Relaxed structures from a DFT study of Ti(N(CH3)2)3Cp(NH) adsorbed on N/Ti-terminated TiN(100)

They can include metastable forms and reference structures, such as a clean host or a free molecule. Learned potentials proposed many of the starting structures, and made any amorphous part.

A slab (C11H24N64Ti61), relaxed in rev-vdW-DF2 with the first 60 atoms held:
160
Lattice="12.3329 0 0 -5.8037 10.882 0 0 0 27.5" pbc="T T F"
N 0.01 0 6
Ti 7.627 0.363 6
N 2.912 0.726 6
Ti 10.529 1.088 6
N 5.814 1.451 6
Ti 1.098 1.814 6
N 8.716 2.176 6
Ti 4 2.539 6
N -0.715 2.902 6
Ti 6.902 3.265 6
N 2.186 3.627 6
Ti 9.804 3.99 6
N 5.088 4.353 6
Ti 0.373 4.715 6
N 7.99 5.078 6
Ti 3.275 5.441 6
N -1.441 5.804 6
Ti 6.177 6.167 6
N 1.461 6.529 6
Ti -3.255 6.892 6
N 4.363 7.255 6
Ti -0.353 7.617 6
N 7.265 7.98 6
Ti 2.549 8.343 6
N -2.166 8.706 6
Ti 5.451 9.068 6
N 0.736 9.431 6
Ti -3.98 9.794 6
N 3.637 10.156 6
Ti -1.078 10.519 6
Ti 0.01 0 8.115
N 7.627 0.363 8.115
Ti 2.912 0.726 8.115
N 10.529 1.088 8.115
Ti 5.814 1.451 8.115
N 1.098 1.814 8.115
Ti 8.716 2.176 8.115
N 4 2.539 8.115
Ti -0.715 2.902 8.115
N 6.902 3.265 8.115
Ti 2.186 3.627 8.115
N 9.804 3.99 8.115
Ti 5.088 4.353 8.115
N 0.373 4.715 8.115
Ti 7.99 5.078 8.115
N 3.275 5.441 8.115
Ti -1.441 5.804 8.115
N 6.177 6.167 8.115
Ti 1.461 6.529 8.115
N -3.255 6.892 8.115
Ti 4.363 7.255 8.115
N -0.353 7.617 8.115
Ti 7.265 7.98 8.115
N 2.549 8.343 8.115
Ti -2.166 8.706 8.115
N 5.451 9.068 8.115
Ti 0.736 9.431 8.115
N -3.98 9.794 8.115
Ti 3.637 10.156 8.115
N -1.078 10.519 8.115
Ti 7.623 0.37 10.22
Ti 10.557 1.072 10.219
N 5.808 1.45 10.248
Ti 1.11 1.777 10.225
N 8.72 2.175 10.246
Ti 3.985 2.519 10.235
N -0.712 2.9 10.242
Ti 6.898 3.27 10.222
N 2.186 3.618 10.243
Ti 9.796 3.993 10.222
N 5.088 4.354 10.246
Ti 0.383 4.713 10.224
N 7.988 5.085 10.247
Ti 3.278 5.438 10.226
N -1.444 5.805 10.242
Ti 6.189 6.19 10.233
N 1.463 6.528 10.244
Ti -3.275 6.917 10.24
N 4.37 7.259 10.242
Ti -0.356 7.619 10.222
Ti 2.556 8.335 10.223
N -2.173 8.709 10.234
Ti 5.489 9.075 10.225
N 0.733 9.434 10.241
N 3.642 10.155 10.242
Ti -1.11 10.524 10.237
N 2.908 0.717 10.276
N 7.269 7.987 10.278
Ti -3.998 9.803 10.258
N -5.791 10.88 10.252
Ti 5.816 1.451 12.241
Ti 8.71 2.182 12.234
Ti -0.719 2.901 12.224
Ti 2.191 3.638 12.247
Ti 5.092 4.349 12.234
Ti 7.993 5.085 12.244
Ti -1.434 5.789 12.229
Ti 1.461 6.529 12.237
Ti 4.354 7.244 12.245
Ti 0.75 9.432 12.227
Ti 3.636 10.16 12.223
N 1.096 1.829 12.309
Ti -2.155 8.685 12.254
N 5.432 9.063 12.31
N 7.629 0.364 12.391
Ti 2.899 0.726 12.429
N 10.517 1.096 12.371
N 4.006 2.542 12.371
N 6.901 3.267 12.394
N 9.805 3.989 12.392
N 0.372 4.712 12.395
N 3.277 5.439 12.395
N 6.173 6.162 12.361
N -3.251 6.881 12.376
N -0.336 7.612 12.36
Ti 7.252 8 12.444
N 2.551 8.346 12.393
N -3.97 9.786 12.395
N -1.06 10.527 12.357
Ti -5.788 10.88 12.518
H -1.902 9.543 14.165
H -1.861 7.712 14.41
N -5.74 10.841 14.449
H 2.664 2.994 14.51
H 5.08 7.063 14.532
H 1.07 2.162 14.74
N 6.988 8.021 14.745
H 11.573 0.422 14.847
N 2.752 0.871 14.793
H 7.065 5.89 14.828
H 5.046 8.86 14.767
C -1.803 8.718 14.894
H 4.63 1.872 14.975
C 2.12 2.172 15.047
H 8.645 6.714 15.007
C 5.56 7.935 15.052
H 4.717 0.105 15.188
C 7.582 6.779 15.259
H -0.75 8.786 15.257
C 4.098 0.985 15.384
Ti -4.444 10.026 15.666
N -2.772 8.877 15.929
H 2.181 2.471 16.111
H 5.377 7.737 16.128
H 7.477 6.687 16.359
H 4.055 1.125 16.483
H -2.119 6.961 16.57
H -0.326 1.515 16.767
H 5.088 9.945 16.884
C -2.396 7.952 16.987
C 0.134 0.618 17.171
C 6.084 10.211 17.225
H -1.501 8.314 17.539
C 1.447 0.528 17.69
H -3.197 7.774 17.712
H 2.165 1.337 17.779
C 7.043 9.322 17.781
H 6.902 8.257 17.947
C -4.131 10.076 18.087
H -3.209 9.71 18.521

A slab (C11H24N64Ti61), relaxed in rev-vdW-DF2 with the first 60 atoms held:
160
Lattice="12.3329 0 0 -5.8037 10.882 0 0 0 27.5" pbc="T T F"
N 0.01 0 6
Ti 7.627 0.363 6
N 2.912 0.726 6
Ti 10.529 1.088 6
N 5.814 1.451 6
Ti 1.098 1.814 6
N 8.716 2.176 6
Ti 4 2.539 6
N -0.715 2.902 6
Ti 6.902 3.265 6
N 2.186 3.627 6
Ti 9.804 3.99 6
N 5.088 4.353 6
Ti 0.373 4.715 6
N 7.99 5.078 6
Ti 3.275 5.441 6
N -1.441 5.804 6
Ti 6.177 6.167 6
N 1.461 6.529 6
Ti -3.255 6.892 6
N 4.363 7.255 6
Ti -0.353 7.617 6
N 7.265 7.98 6
Ti 2.549 8.343 6
N -2.166 8.706 6
Ti 5.451 9.068 6
N 0.736 9.431 6
Ti -3.98 9.794 6
N 3.637 10.156 6
Ti -1.078 10.519 6
Ti 0.01 0 8.115
N 7.627 0.363 8.115
Ti 2.912 0.726 8.115
N 10.529 1.088 8.115
Ti 5.814 1.451 8.115
N 1.098 1.814 8.115
Ti 8.716 2.176 8.115
N 4 2.539 8.115
Ti -0.715 2.902 8.115
N 6.902 3.265 8.115
Ti 2.186 3.627 8.115
N 9.804 3.99 8.115
Ti 5.088 4.353 8.115
N 0.373 4.715 8.115
Ti 7.99 5.078 8.115
N 3.275 5.441 8.115
Ti -1.441 5.804 8.115
N 6.177 6.167 8.115
Ti 1.461 6.529 8.115
N -3.255 6.892 8.115
Ti 4.363 7.255 8.115
N -0.353 7.617 8.115
Ti 7.265 7.98 8.115
N 2.549 8.343 8.115
Ti -2.166 8.706 8.115
N 5.451 9.068 8.115
Ti 0.736 9.431 8.115
N -3.98 9.794 8.115
Ti 3.637 10.156 8.115
N -1.078 10.519 8.115
Ti 7.629 0.363 10.227
N 2.908 0.72 10.245
Ti 10.553 1.063 10.226
N 5.812 1.451 10.245
Ti 1.078 1.781 10.221
N 8.719 2.175 10.247
Ti 4 2.542 10.221
N -0.717 2.898 10.246
Ti 6.896 3.268 10.223
N 2.183 3.619 10.247
Ti 9.801 3.99 10.224
N 5.091 4.361 10.244
Ti 0.377 4.715 10.217
N 7.988 5.082 10.246
Ti 3.281 5.448 10.226
N -1.444 5.806 10.242
Ti 6.184 6.194 10.243
N 1.464 6.531 10.242
Ti -3.272 6.908 10.226
N 4.371 7.264 10.246
Ti -0.352 7.619 10.226
Ti 2.562 8.346 10.231
N -2.172 8.709 10.242
Ti 5.48 9.08 10.249
N 0.737 9.431 10.246
Ti -4.02 9.785 10.228
Ti -1.082 10.516 10.227
N 7.265 7.98 10.274
N 3.642 10.154 10.254
N -5.796 10.878 10.259
Ti 2.91 0.73 12.233
Ti 5.811 1.446 12.242
Ti 8.7 2.19 12.237
Ti -0.719 2.898 12.233
Ti 2.189 3.638 12.234
Ti 5.091 4.341 12.236
Ti 7.991 5.082 12.245
Ti -1.436 5.796 12.231
Ti 1.452 6.532 12.234
Ti -2.148 8.701 12.246
Ti 0.737 9.434 12.243
N 10.523 1.103 12.343
N -3.241 6.883 12.335
Ti 4.36 7.24 12.268
N -3.968 9.799 12.316
Ti 3.631 10.169 12.275
N 7.625 0.368 12.372
N 1.1 1.821 12.366
N 3.995 2.54 12.388
N 6.9 3.265 12.391
N 9.804 3.991 12.392
N 0.374 4.712 12.387
N 3.267 5.434 12.375
N 6.177 6.161 12.383
N -0.351 7.614 12.393
Ti 7.282 7.995 12.445
N 2.536 8.344 12.353
N 5.446 9.06 12.373
N -1.079 10.522 12.394
Ti -5.788 10.865 12.604
H 3.897 8.03 14.272
H -2.542 8.113 14.436
H 9.492 0.536 14.464
N 6.538 10.751 14.515
H 4.403 6.291 14.636
H 8.492 6.083 14.746
N 7.651 8.05 14.668
H -3.369 9.711 14.744
H -0.154 0.804 14.919
H 6.712 6.17 14.99
C -3.377 8.639 14.979
C 4.073 7.272 15.059
H 1.498 9.93 15.054
C 7.661 6.678 15.196
C 3.513 10.823 15.361
H 3.067 7.099 15.494
C 2.357 10.115 15.705
Ti 6.155 9.343 15.827
N 4.996 7.796 16.018
H -3.114 8.52 16.047
H 7.838 6.651 16.29
C 4.394 10.824 16.509
H 10.919 0.739 16.709
H 0.922 0.866 16.818
H 5.309 5.997 17.119
C 2.478 9.679 17.053
C 4.936 7.035 17.251
N -5.076 9.707 17.353
C 1.236 0.166 17.602
H 2.344 0.17 17.63
H 3.891 6.975 17.611
H 1.747 9.077 17.593
C 3.694 10.141 17.556
H 5.516 7.512 18.05
H 7.49 7.752 18.139
C -4.603 8.795 18.377
H -3.501 8.861 18.481
H 0.878 0.554 18.576
H 4.064 10.001 18.571
H 7.295 9.032 19.368
